Relaxed structures: P42/mnm MgF2(110) on P-4m2 AlInAs2(100) [zincblende (110)]

4 cells of MgF2(110) on 3 of AlInAs2(100), with [001] along [001]; the film is strained by −2.6% and −4.3% in the plane and +1.1% along its normal. The learned potential PET-MAD placed the film on the substrate, for up to three pairs of terminations. DFT then relaxed up to 6 Å on each side of the interface, with the rest of the substrate held and the rest of the film rigid, and the same atoms of each slab alone.

The strained slab of P42/mnm MgF2(110) alone (96 F and 48 Mg atoms), relaxed in r2SCAN+rVV10:
144
Lattice="0 5.8982 0 -12.4194 0 0 0 0 33.6" pbc="T T F"
F -7.227 0.517 7.222
F -1.015 0.517 7.222
F -7.221 3.466 7.221
F -1.009 3.466 7.221
F -11.229 1.99 8.176
F -5.02 1.99 8.176
F -11.229 4.941 8.176
F -5.02 4.941 8.176
Mg -6.972 1.992 8.365
Mg -0.762 1.992 8.365
Mg -6.972 4.941 8.366
Mg -0.762 4.941 8.365
Mg -10.083 0.517 8.674
Mg -3.873 0.517 8.673
Mg -10.087 3.466 8.675
Mg -3.877 3.466 8.674
F -8.872 1.993 8.755
F -2.663 1.993 8.753
F -8.872 4.939 8.755
F -2.663 4.939 8.753
F -6.783 0.517 9.793
F -0.574 0.517 9.793
F -6.781 3.466 9.793
F -0.572 3.466 9.793
F -10.231 0.516 10.581
F -4.02 0.516 10.58
F -10.232 3.465 10.582
F -4.021 3.465 10.581
F -8.243 1.991 11.741
F -2.034 1.991 11.74
F -8.243 4.94 11.741
F -2.034 4.94 11.74
Mg -6.992 0.516 11.783
Mg -0.783 0.516 11.783
Mg -6.992 3.465 11.783
Mg -0.782 3.465 11.783
F -11.995 1.99 11.928
Mg -10.123 1.99 11.891
F -5.785 1.99 11.928
Mg -3.913 1.99 11.891
F -11.995 4.94 11.928
Mg -10.123 4.94 11.891
F -5.785 4.94 11.928
Mg -3.913 4.94 11.891
F -10.096 0.516 13.164
F -3.886 0.516 13.164
F -10.096 3.465 13.164
F -3.886 3.465 13.164
F -6.99 0.516 13.833
F -0.78 0.516 13.833
F -6.99 3.465 13.833
F -0.78 3.465 13.833
Mg -10.095 0.517 15.139
Mg -3.885 0.517 15.139
F -11.324 1.993 15.14
F -8.866 1.989 15.137
Mg -6.99 1.991 15.139
F -5.114 1.993 15.14
F -2.656 1.989 15.137
Mg -0.78 1.991 15.139
Mg -10.095 3.466 15.139
Mg -3.885 3.466 15.139
F -11.324 4.942 15.14
F -8.866 4.938 15.137
Mg -6.99 4.94 15.139
F -5.114 4.942 15.14
F -2.656 4.938 15.137
Mg -0.78 4.94 15.139
F -6.991 0.516 16.444
F -0.781 0.516 16.444
F -6.991 3.465 16.444
F -0.781 3.465 16.444
F -10.094 0.516 17.113
F -3.885 0.516 17.113
F -10.094 3.465 17.113
F -3.885 3.465 17.113
Mg -6.99 0.517 18.419
Mg -0.78 0.517 18.419
F -11.971 1.989 18.417
Mg -10.095 1.991 18.419
F -8.219 1.993 18.421
F -5.761 1.989 18.417
Mg -3.885 1.991 18.419
F -2.01 1.993 18.421
Mg -6.99 3.466 18.419
Mg -0.78 3.466 18.419
F -11.971 4.938 18.417
Mg -10.095 4.94 18.419
F -8.219 4.942 18.421
F -5.761 4.938 18.417
Mg -3.885 4.94 18.419
F -2.01 4.942 18.421
F -10.096 0.516 19.725
F -3.886 0.516 19.725
F -10.096 3.465 19.725
F -3.886 3.465 19.725
F -6.99 0.516 20.393
F -0.78 0.516 20.393
F -6.99 3.465 20.393
F -0.78 3.465 20.393
F -11.326 1.99 21.721
F -8.862 1.991 21.724
Mg -6.989 1.991 21.657
F -5.116 1.99 21.721
F -2.652 1.991 21.724
Mg -0.779 1.991 21.657
F -11.326 4.939 21.721
F -8.862 4.94 21.724
Mg -6.989 4.94 21.657
F -5.116 4.939 21.721
F -2.652 4.94 21.724
Mg -0.779 4.94 21.657
Mg -10.094 0.516 21.769
Mg -3.885 0.516 21.769
Mg -10.094 3.465 21.769
Mg -3.885 3.465 21.769
F -6.986 0.516 22.975
F -0.776 0.516 22.975
F -6.986 3.465 22.975
F -0.776 3.465 22.975
F -10.101 0.517 23.757
F -3.891 0.517 23.757
F -10.101 3.466 23.757
F -3.891 3.466 23.757
Mg -6.99 0.516 24.872
Mg -0.78 0.516 24.872
Mg -6.99 3.465 24.872
Mg -0.78 3.465 24.872
F -12.013 1.991 25.136
F -8.178 1.99 25.112
F -5.803 1.991 25.136
F -1.968 1.99 25.112
F -12.013 4.94 25.136
F -8.178 4.939 25.112
F -5.803 4.94 25.136
F -1.968 4.939 25.112
Mg -10.094 1.994 25.195
Mg -3.884 1.994 25.195
Mg -10.094 4.943 25.195
Mg -3.884 4.943 25.195
F -10.082 0.519 26.373
F -3.872 0.519 26.373
F -10.082 3.469 26.373
F -3.872 3.469 26.373

The interface (18 Al, 36 As, 96 F, 18 In and 48 Mg atoms), relaxed in r2SCAN+rVV10:
216
Lattice="0 5.8982 0 -12.4194 0 0 0 0 57.6" pbc="T T F"
As -8.284 1.471 6.603
As -4.144 1.471 6.603
As -0.004 1.471 6.603
Al -10.353 2.555 7.346
Al -6.213 2.555 7.346
Al -2.074 2.555 7.346
In -12.418 0.035 8.834
In -8.278 0.035 8.834
In -4.138 0.035 8.834
As -10.349 4.321 9.013
As -6.209 4.321 9.013
As -2.07 4.321 9.013
As -8.28 1.577 11
As -4.14 1.577 11
As 0 1.577 11
Al -10.35 2.933 11.055
Al -6.21 2.933 11.055
Al -2.07 2.933 11.055
In -8.28 0 13.098
In -4.14 0 13.098
In 0 0 13.098
As -10.35 4.297 13.098
As -6.21 4.297 13.098
As -2.07 4.297 13.098
As -8.28 1.601 15.168
As -4.14 1.601 15.168
As 0 1.601 15.168
Al -10.35 2.949 15.168
Al -6.21 2.949 15.168
Al -2.07 2.949 15.168
In -8.28 0 17.238
In -4.14 0 17.238
In 0 0 17.238
As -10.35 4.297 17.238
As -6.21 4.297 17.238
As -2.07 4.297 17.238
As -8.28 1.601 19.308
As -4.14 1.601 19.308
As 0 1.601 19.308
Al -10.35 2.949 19.308
Al -6.21 2.949 19.308
Al -2.07 2.949 19.308
In -8.28 0 21.378
In -4.14 0 21.378
In 0 0 21.378
As -10.35 4.297 21.378
As -6.21 4.297 21.378
As -2.07 4.297 21.378
As -8.28 1.601 23.448
As -4.14 1.601 23.448
As 0 1.601 23.448
Al -10.35 2.949 23.448
Al -6.21 2.949 23.448
Al -2.07 2.949 23.448
In -0.047 0.003 25.519
As -10.372 4.322 25.467
As -6.153 4.287 25.526
In -8.247 5.85 25.454
In -4.114 0.053 25.581
As -2.091 4.261 25.569
As -8.264 1.669 27.453
Al -10.354 2.965 27.522
As 0.001 1.613 27.615
Al -6.185 2.98 27.648
Al -2.064 2.987 27.736
As -4.128 1.588 27.753
In -8.307 5.56 29.002
In -12.317 5.535 29.292
In -4.179 5.529 29.548
As -10.252 4.068 29.67
As -6.356 4.131 29.804
As -1.992 4.153 29.919
F -4.474 0.364 31.762
F -11.187 0.416 31.863
F -4.564 3.353 31.88
F -11.718 3.322 32.129
F -8.899 1.909 32.725
F -2.519 1.902 32.843
F -8.89 4.804 32.755
Mg -4.479 1.872 33.011
Mg -10.834 4.829 33.046
F -2.565 4.772 33.008
F -6.456 1.814 33.073
Mg -10.84 1.859 33.084
Mg -1.193 3.347 33.147
Mg -7.616 3.356 33.089
Mg -4.501 4.796 33.086
F -6.454 4.889 33.182
Mg -7.759 0.408 33.251
Mg -1.514 0.397 33.426
F -0.224 1.742 33.715
F -0.216 4.953 33.676
F -10.442 0.394 34.407
F -4.427 0.415 34.395
F -4.522 3.314 34.446
F -10.541 3.351 34.41
F -7.734 3.338 35.08
F -7.766 0.407 35.155
F -1.601 3.342 35.165
F -1.756 0.4 35.285
Mg -10.774 0.397 36.414
Mg -4.556 0.399 36.424
F -12.028 1.861 36.38
F -5.829 1.853 36.377
Mg -10.799 3.348 36.414
Mg -4.603 3.342 36.431
F -12.031 4.833 36.372
F -5.826 4.836 36.358
F -9.567 1.884 36.513
Mg -7.699 1.88 36.476
Mg -1.503 1.889 36.491
F -9.565 4.81 36.513
Mg -7.697 4.814 36.467
F -3.387 4.796 36.548
Mg -1.506 4.803 36.488
F -3.383 1.893 36.563
F -7.681 0.397 37.774
F -1.472 0.397 37.774
F -7.681 3.346 37.774
F -1.472 3.346 37.774
F -10.785 0.398 38.443
F -4.575 0.398 38.443
F -10.785 3.347 38.443
F -4.575 3.347 38.443
Mg -7.68 0.398 39.748
Mg -1.47 0.398 39.748
Mg -10.785 1.872 39.748
F -8.909 1.875 39.75
F -6.451 1.87 39.746
Mg -4.575 1.872 39.748
F -2.7 1.875 39.75
F -0.241 1.87 39.746
Mg -7.68 3.347 39.748
Mg -1.47 3.347 39.748
Mg -10.785 4.821 39.748
F -8.909 4.824 39.75
F -6.451 4.819 39.746
Mg -4.575 4.821 39.748
F -2.7 4.824 39.75
F -0.241 4.819 39.746
F -10.786 0.397 41.054
F -4.577 0.397 41.054
F -10.786 3.346 41.054
F -4.577 3.346 41.054
F -7.68 0.398 41.723
F -1.47 0.398 41.723
F -7.68 3.347 41.723
F -1.47 3.347 41.723
Mg -10.785 0.398 43.029
Mg -4.575 0.398 43.029
F -12.014 1.875 43.03
F -9.556 1.87 43.027
Mg -7.68 1.872 43.029
F -5.804 1.875 43.03
F -3.346 1.87 43.027
Mg -1.47 1.872 43.029
Mg -10.785 3.347 43.029
Mg -4.575 3.347 43.029
F -12.014 4.824 43.03
F -9.556 4.819 43.027
Mg -7.68 4.821 43.029
F -5.804 4.824 43.03
F -3.346 4.819 43.027
Mg -1.47 4.821 43.029
F -7.681 0.397 44.334
F -1.472 0.397 44.334
F -7.681 3.346 44.334
F -1.472 3.346 44.334
F -10.785 0.398 45.003
F -4.575 0.398 45.003
F -10.785 3.347 45.003
F -4.575 3.347 45.003
Mg -10.784 1.872 46.267
F -8.911 1.872 46.331
F -6.447 1.872 46.334
Mg -4.574 1.872 46.267
F -2.701 1.872 46.331
F -0.237 1.872 46.334
Mg -10.784 4.822 46.267
F -8.911 4.821 46.331
F -6.447 4.821 46.334
Mg -4.574 4.822 46.267
F -2.701 4.821 46.331
F -0.237 4.821 46.334
Mg -7.68 0.398 46.378
Mg -1.47 0.398 46.378
Mg -7.68 3.347 46.378
Mg -1.47 3.347 46.378
F -10.781 0.397 47.585
F -4.571 0.397 47.585
F -10.781 3.346 47.585
F -4.571 3.346 47.585
F -7.686 0.399 48.367
F -1.476 0.399 48.367
F -7.686 3.348 48.367
F -1.476 3.348 48.367
Mg -10.785 0.397 49.482
Mg -4.575 0.397 49.482
Mg -10.785 3.346 49.482
Mg -4.575 3.346 49.482
F -11.973 1.871 49.722
F -9.598 1.872 49.746
F -5.763 1.871 49.722
F -3.389 1.872 49.746
F -11.973 4.82 49.722
F -9.598 4.821 49.746
F -5.763 4.82 49.722
F -3.389 4.821 49.746
Mg -7.679 1.875 49.805
Mg -1.47 1.875 49.805
Mg -7.679 4.824 49.805
Mg -1.47 4.824 49.805
F -7.667 0.401 50.983
F -1.457 0.401 50.983
F -7.667 3.35 50.983
F -1.457 3.35 50.983
